Relaxed structures from a DFT study of the ligand transfer F* + SiCl2(CH3)2 → Cl* + SiFCl(CH3)2, which hands Cl to a top Y atom (originally bonded to 3 O and 3 F) on fluorinated bixbyite Y2O3(111), with 3.1 F per nm²

They can include metastable forms and reference structures, such as a clean host or a free molecule. Learned potentials proposed many of the starting structures, and made any amorphous part.

A slab (C2Cl2F12H6O66SiY48), relaxed in r2SCAN+rVV10 with the first 43 atoms held:
137
Lattice="14.9658 0 0 -7.4829 12.9608 0 0 0 27.5" pbc="T T F"
F 4.047 0.017 6.001
F 12.923 3.493 6
F 5.474 9.456 6.006
F 0.049 6.609 6.212
F -1.782 9.61 6.212
F 1.732 9.696 6.212
O 3.622 6.319 6.573
O -3.82 6.661 6.574
O 0.197 12.935 6.573
O 10.936 0.109 6.799
O 9.258 3.16 6.781
O 2.113 3.43 6.799
O 5.593 3.358 6.781
O 7.597 6.435 6.781
O 9.4 9.412 6.8
Y -1.973 5.538 7.064
Y 3.67 8.479 7.064
Y -1.698 11.896 7.064
Y 3.773 2.04 7.223
Y 7.346 2.067 7.154
Y 11.31 2.242 7.223
Y 9.499 5.325 7.154
Y 5.602 5.561 7.154
Y 7.366 8.671 7.223
Y 0 8.637 7.348
Y 1.765 5.469 7.401
Y -3.626 8.694 7.401
Y 1.86 11.75 7.401
Y 0.272 2.369 7.498
Y -5.563 11.536 7.499
Y 5.291 12.004 7.497
O 1.866 0.789 7.745
O 13.347 1.215 7.743
O 7.237 10.947 7.746
O 5.519 0.789 8.097
O 11.52 4.381 8.097
O -0.263 4.499 8.07
O 5.409 7.783 8.095
O 3.713 10.479 8.072
O -3.451 10.934 8.072
O -1.658 7.551 8.281
O 1.77 7.746 8.28
O -0.112 10.617 8.281
O 7.583 2.315 9.298
O 5.701 5.231 9.297
O 9.162 5.401 9.297
O 11.041 1.946 9.461
O 3.652 2.418 9.46
O 7.754 8.585 9.46
O 2.036 5.145 9.617
O -4.046 8.619 9.615
O 2.004 12.146 9.618
O 0.25 2.146 9.722
O -5.748 11.667 9.722
O 5.498 12.102 9.72
Y 2.118 0.931 10.1
Y 13.099 1.365 10.098
Y 7.232 10.658 10.097
Y 5.636 1.33 10.188
Y 10.987 4.205 10.185
Y 5.82 7.409 10.187
Y 0.004 4.328 10.306
Y 7.481 4.316 10.346
Y -3.736 10.791 10.305
Y 3.733 10.8 10.304
Y 9.322 7.304 10.449
Y 9.147 1.224 10.454
Y 3.974 4.419 10.451
Y 1.877 7.27 10.507
Y -2.126 7.695 10.502
Y 0.244 10.94 10.51
O -0.246 6.495 10.88
O 1.984 9.498 10.883
O -1.736 9.923 10.883
O 4.03 0.008 11
O 12.939 3.485 11.001
O 5.477 9.463 10.997
O 7.212 0.058 11.172
O 11.292 6.203 11.162
O 3.935 6.675 11.167
O 5.793 3.219 11.372
O 9.275 3.4 11.375
O 7.378 6.33 11.373
O 13.192 0.883 12.331
O 1.649 1.093 12.331
O 7.605 10.983 12.33
O 9.563 0.858 12.543
O 0.271 4.166 12.541
O 3.449 4.241 12.537
O 9.439 7.849 12.54
O -4.021 10.64 12.535
O 3.747 11.118 12.536
O 1.642 7.414 12.816
O -1.908 7.821 12.793
O 0.239 10.654 12.833
Y -0.263 6.298 13.117
Y 2.179 9.588 13.114
Y -1.915 10.031 13.123
Y -1.753 3.172 13.205
Y 5.616 9.854 13.204
Y -3.859 12.892 13.205
Y 0 0.001 13.256
Y 3.651 6.386 13.402
Y -3.781 6.597 13.381
Y 0.121 12.916 13.405
Y 9.362 3.064 13.523
Y 5.458 3.307 13.522
Y 7.62 6.572 13.522
Y 9.171 9.716 13.543
Y 11.305 0.156 13.552
Y 1.967 3.094 13.553
O -2.096 5.215 13.843
O 4.024 8.531 13.811
O -1.921 12.162 13.82
O 7.365 2.188 13.892
O 9.377 5.277 13.894
O 5.705 5.475 13.886
O 3.808 1.958 14.063
O 11.361 2.319 14.063
O 7.28 8.678 14.062
F -0.055 2.032 14.401
F 5.749 11.897 14.402
F -5.696 11.986 14.403
F 2.039 5.15 14.619
F -4.022 8.65 14.627
F 2.009 12.127 14.618
Cl -0.2 8.48 15.488
H -2.396 5.998 16.03
H -3.246 7.512 16.463
C -2.542 6.753 16.814
Si -0.938 7.535 17.241
Cl 0.459 6.112 17.688
H -2.958 6.259 17.696
H -1.643 9.652 18.243
C -0.967 8.846 18.536
H 0.028 9.263 18.69
H -1.316 8.426 19.481

A slab (C2Cl2F12H6O66SiY48), relaxed in r2SCAN+rVV10 with the first 43 atoms held:
137
Lattice="14.9658 0 0 -7.4829 12.9608 0 0 0 27.5" pbc="T T F"
F 4.047 0.017 6.001
F 12.923 3.493 6
F 5.474 9.456 6.006
F 0.049 6.609 6.212
F -1.782 9.61 6.212
F 1.732 9.696 6.212
O 3.622 6.319 6.573
O -3.82 6.661 6.574
O 0.197 12.935 6.573
O 10.936 0.109 6.799
O 9.258 3.16 6.781
O 2.113 3.43 6.799
O 5.593 3.358 6.781
O 7.597 6.435 6.781
O 9.4 9.412 6.8
Y -1.973 5.538 7.064
Y 3.67 8.479 7.064
Y -1.698 11.896 7.064
Y 3.773 2.04 7.223
Y 7.346 2.067 7.154
Y 11.31 2.242 7.223
Y 9.499 5.325 7.154
Y 5.602 5.561 7.154
Y 7.366 8.671 7.223
Y 0 8.637 7.348
Y 1.765 5.469 7.401
Y -3.626 8.694 7.401
Y 1.86 11.75 7.401
Y 0.272 2.369 7.498
Y -5.563 11.536 7.499
Y 5.291 12.004 7.497
O 1.866 0.789 7.745
O 13.347 1.215 7.743
O 7.237 10.947 7.746
O 5.519 0.789 8.097
O 11.52 4.381 8.097
O -0.263 4.499 8.07
O 5.409 7.783 8.095
O 3.713 10.479 8.072
O -3.451 10.934 8.072
O -1.658 7.551 8.281
O 1.77 7.746 8.28
O -0.112 10.617 8.281
O 7.577 2.32 9.301
O 5.688 5.232 9.304
O 9.164 5.405 9.3
O 11.036 1.946 9.46
O 3.649 2.428 9.469
O 7.759 8.581 9.461
O 2.04 5.152 9.62
O -4.037 8.61 9.617
O 1.999 12.153 9.615
O 0.248 2.139 9.715
O -5.75 11.666 9.718
O 5.502 12.101 9.715
Y 2.116 0.931 10.098
Y 13.096 1.363 10.093
Y 7.234 10.656 10.096
Y 5.629 1.343 10.191
Y 10.989 4.207 10.187
Y 5.825 7.41 10.185
Y 0.006 4.318 10.297
Y 7.478 4.319 10.349
Y -3.739 10.785 10.295
Y 3.736 10.804 10.295
Y 9.143 1.227 10.458
Y 3.967 4.425 10.482
Y 1.868 7.289 10.505
Y 9.332 7.304 10.46
Y -2.106 7.686 10.516
Y 0.236 10.945 10.505
O -0.233 6.478 10.889
O 1.98 9.52 10.873
O -1.74 9.912 10.88
O 4.029 0.003 10.983
O 12.935 3.477 10.99
O 5.48 9.459 10.994
O 7.204 0.063 11.172
O 11.311 6.208 11.176
O 3.927 6.694 11.173
O 5.787 3.234 11.387
O 9.274 3.4 11.376
O 7.379 6.331 11.377
O 13.187 0.871 12.324
O 1.64 1.093 12.329
O 7.609 10.976 12.329
O 9.556 0.848 12.549
O 0.274 4.106 12.509
O -4.033 10.638 12.513
O 3.771 11.131 12.511
O 3.432 4.284 12.59
O 9.45 7.841 12.553
O 1.627 7.482 12.815
O -1.837 7.817 12.849
O 0.217 10.652 12.832
Y -0.205 6.233 13.129
Y 2.181 9.646 13.108
Y -1.94 10.027 13.11
Y -1.757 3.155 13.195
Y 5.624 9.856 13.2
Y -3.863 12.889 13.187
Y 7.481 12.955 13.254
Y 3.63 6.435 13.385
Y -3.746 6.594 13.403
Y 0.106 12.914 13.398
Y 11.31 0.15 13.544
Y 9.366 3.065 13.525
Y 5.466 3.322 13.549
Y 7.632 6.575 13.525
Y 9.182 9.711 13.547
Y 1.956 3.08 13.573
O -2.077 5.198 13.814
O 4.012 8.565 13.832
O -1.93 12.156 13.817
O 7.371 2.187 13.888
O 9.389 5.276 13.895
O 5.69 5.515 13.906
O 3.823 1.951 13.981
O 11.359 2.307 14.061
O 7.285 8.679 14.066
F -0.072 2.016 14.403
F 5.749 11.892 14.404
F -5.694 11.985 14.398
F 1.787 5.303 14.499
F -3.962 8.674 14.585
F 2.021 12.022 14.567
H 4.555 5.772 15.983
H 2.891 6.057 16.592
Cl 2.152 2.972 16.695
Cl 5.506 2.972 16.714
C 3.888 5.7 16.851
Si 3.833 3.949 17.44
H 4.306 6.34 17.632
C 3.785 3.725 19.271
H 3.744 2.667 19.532
H 2.905 4.219 19.687
H 4.676 4.161 19.725

A slab (C2Cl2F12H6O66SiY48), relaxed in r2SCAN+rVV10 with the first 43 atoms held:
137
Lattice="14.9658 0 0 -7.4829 12.9608 0 0 0 27.5" pbc="T T F"
F 4.047 0.017 6.001
F 12.923 3.493 6
F 5.474 9.456 6.006
F 0.049 6.609 6.212
F -1.782 9.61 6.212
F 1.732 9.696 6.212
O 3.622 6.319 6.573
O -3.82 6.661 6.574
O 0.197 12.935 6.573
O 10.936 0.109 6.799
O 9.258 3.16 6.781
O 2.113 3.43 6.799
O 5.593 3.358 6.781
O 7.597 6.435 6.781
O 9.4 9.412 6.8
Y -1.973 5.538 7.064
Y 3.67 8.479 7.064
Y -1.698 11.896 7.064
Y 3.773 2.04 7.223
Y 7.346 2.067 7.154
Y 11.31 2.242 7.223
Y 9.499 5.325 7.154
Y 5.602 5.561 7.154
Y 7.366 8.671 7.223
Y 0 8.637 7.348
Y 1.765 5.469 7.401
Y -3.626 8.694 7.401
Y 1.86 11.75 7.401
Y 0.272 2.369 7.498
Y -5.563 11.536 7.499
Y 5.291 12.004 7.497
O 1.866 0.789 7.745
O 13.347 1.215 7.743
O 7.237 10.947 7.746
O 5.519 0.789 8.097
O 11.52 4.381 8.097
O -0.263 4.499 8.07
O 5.409 7.783 8.095
O 3.713 10.479 8.072
O -3.451 10.934 8.072
O -1.658 7.551 8.281
O 1.77 7.746 8.28
O -0.112 10.617 8.281
O 7.587 2.309 9.304
O 5.698 5.23 9.3
O 9.165 5.4 9.301
O 11.037 1.942 9.466
O 3.652 2.425 9.461
O 7.76 8.579 9.458
O 2.039 5.156 9.618
O -4.044 8.614 9.616
O 1.998 12.148 9.619
O 0.25 2.142 9.719
O -5.75 11.671 9.715
O 5.503 12.102 9.716
Y 2.119 0.933 10.095
Y 13.097 1.361 10.1
Y 7.236 10.655 10.088
Y 5.635 1.335 10.188
Y 10.989 4.202 10.189
Y 5.824 7.405 10.183
Y 0.007 4.324 10.297
Y 7.482 4.313 10.346
Y -3.743 10.792 10.296
Y 3.734 10.807 10.299
Y 9.148 1.218 10.477
Y 3.97 4.425 10.46
Y 1.876 7.29 10.516
Y 9.328 7.3 10.458
Y -2.118 7.691 10.507
Y 0.234 10.935 10.509
O -0.236 6.493 10.882
O 1.985 9.517 10.891
O -1.752 9.914 10.876
O 4.031 0.011 10.993
O 12.943 3.48 10.989
O 5.48 9.458 10.977
O 7.207 0.055 11.176
O 11.306 6.206 11.173
O 3.93 6.689 11.177
O 5.789 3.224 11.376
O 9.272 3.392 11.377
O 7.38 6.328 11.376
O 13.188 0.869 12.34
O 1.651 1.095 12.326
O 7.62 10.973 12.314
O 0.279 4.143 12.518
O -4.042 10.655 12.514
O 3.785 11.135 12.518
O 9.55 0.832 12.581
O 3.444 4.26 12.552
O 9.445 7.843 12.55
O -1.855 7.821 12.834
O 0.196 10.631 12.821
O 1.628 7.458 12.851
Y -0.239 6.264 13.11
Y 2.182 9.659 13.13
Y -1.956 10.028 13.11
Y -1.755 3.165 13.197
Y 5.631 9.844 13.17
Y -3.866 12.899 13.2
Y -7.478 12.954 13.244
Y 3.641 6.411 13.406
Y -3.759 6.591 13.402
Y 0.098 12.899 13.398
Y 9.351 3.066 13.526
Y 5.454 3.318 13.527
Y 7.626 6.573 13.528
Y 9.181 9.713 13.542
Y 11.316 0.15 13.589
Y 1.961 3.091 13.55
O -2.085 5.208 13.814
O 4.021 8.559 13.829
O -1.94 12.156 13.819
O 7.349 2.179 13.887
O 9.38 5.279 13.893
O 5.697 5.491 13.891
O 11.352 2.339 14.013
O 3.804 1.965 14.057
O 7.285 8.682 14.071
F -0.052 2.023 14.396
F 5.796 11.834 14.383
F -5.703 11.986 14.406
F 1.991 11.895 14.518
F 1.96 5.185 14.589
F -3.951 8.686 14.569
H 3.915 9.93 15.929
H 6.727 11.129 16.525
Cl 11.674 0.462 16.581
H 2.52 10.618 16.788
C 3.551 10.281 16.9
H 3.572 9.43 17.585
C 6.415 11.33 17.551
Si 4.597 11.633 17.592
H 6.968 12.19 17.929
H 6.66 10.462 18.167
Cl 4.016 11.988 19.534

A slab (ClF11O66Y48), relaxed in r2SCAN+rVV10 with the first 43 atoms held:
126
Lattice="14.9658 0 0 -7.4829 12.9608 0 0 0 27.5" pbc="T T F"
F 4.047 0.017 6.001
F 12.923 3.493 6
F 5.474 9.456 6.006
F 0.049 6.609 6.212
F -1.782 9.61 6.212
F 1.732 9.696 6.212
O 3.622 6.319 6.573
O -3.82 6.661 6.574
O 0.197 12.935 6.573
O 10.936 0.109 6.799
O 9.258 3.16 6.781
O 2.113 3.43 6.799
O 5.593 3.358 6.781
O 7.597 6.435 6.781
O 9.4 9.412 6.8
Y -1.973 5.538 7.064
Y 3.67 8.479 7.064
Y -1.698 11.896 7.064
Y 3.773 2.04 7.223
Y 7.346 2.067 7.154
Y 11.31 2.242 7.223
Y 9.499 5.325 7.154
Y 5.602 5.561 7.154
Y 7.366 8.671 7.223
Y 0 8.637 7.348
Y 1.765 5.469 7.401
Y -3.626 8.694 7.401
Y 1.86 11.75 7.401
Y 0.272 2.369 7.498
Y -5.563 11.536 7.499
Y 5.291 12.004 7.497
O 1.866 0.789 7.745
O 13.347 1.215 7.743
O 7.237 10.947 7.746
O 5.519 0.789 8.097
O 11.52 4.381 8.097
O -0.263 4.499 8.07
O 5.409 7.783 8.095
O 3.713 10.479 8.072
O -3.451 10.934 8.072
O -1.658 7.551 8.281
O 1.77 7.746 8.28
O -0.112 10.617 8.281
O 7.581 2.314 9.299
O 5.7 5.234 9.297
O 9.166 5.406 9.297
O 11.039 1.944 9.461
O 3.647 2.423 9.464
O 7.76 8.581 9.457
O 2.037 5.149 9.619
O -4.037 8.617 9.618
O 1.999 12.147 9.615
O 0.248 2.14 9.718
O -5.751 11.672 9.72
O 5.501 12.103 9.72
Y 2.113 0.933 10.104
Y 13.098 1.363 10.1
Y 7.233 10.652 10.09
Y 5.632 1.334 10.19
Y 10.985 4.209 10.183
Y 5.825 7.41 10.185
Y 0.005 4.315 10.302
Y 7.484 4.317 10.341
Y -3.74 10.792 10.3
Y 3.734 10.8 10.298
Y 9.146 1.222 10.458
Y 3.976 4.428 10.451
Y 1.872 7.281 10.511
Y 9.332 7.305 10.456
Y -2.11 7.69 10.513
Y 0.239 10.941 10.508
O -0.237 6.474 10.893
O 1.98 9.509 10.88
O -1.742 9.917 10.88
O 4.02 0.015 11.002
O 12.934 3.485 10.98
O 5.479 9.46 10.987
O 7.204 0.056 11.172
O 11.309 6.211 11.17
O 3.93 6.691 11.167
O 5.795 3.226 11.368
O 9.273 3.398 11.371
O 7.382 6.33 11.372
O 13.214 0.894 12.346
O 7.616 10.958 12.319
O 1.625 1.11 12.355
O 9.556 0.841 12.546
O 0.261 4.099 12.536
O 3.465 4.272 12.545
O 9.449 7.843 12.546
O -4.03 10.644 12.516
O 3.762 11.129 12.513
O 1.627 7.451 12.833
O -1.839 7.823 12.84
O 0.221 10.647 12.837
Y -0.229 6.246 13.123
Y 2.181 9.629 13.112
Y -1.941 10.033 13.112
Y -1.807 3.186 13.19
Y 5.621 9.843 13.197
Y -3.862 12.896 13.211
Y 7.485 12.909 13.248
Y 3.653 6.415 13.399
Y -3.761 6.604 13.401
Y 0.111 12.91 13.402
Y 2.001 3.109 13.547
Y 9.351 3.068 13.521
Y 5.476 3.323 13.519
Y 7.63 6.572 13.523
Y 11.31 0.149 13.556
Y 9.187 9.705 13.553
O -2.099 5.217 13.805
O 4.016 8.55 13.813
O -1.929 12.16 13.814
O 7.362 2.184 13.886
O 9.387 5.278 13.885
O 5.706 5.495 13.889
O 3.836 1.968 14.033
O 11.335 2.315 14.041
O 7.286 8.675 14.057
F 5.741 11.86 14.378
F -5.68 11.955 14.386
F 1.946 5.22 14.549
F -3.959 8.674 14.577
F 2.023 12.041 14.576
Cl -0.085 2.001 15.125
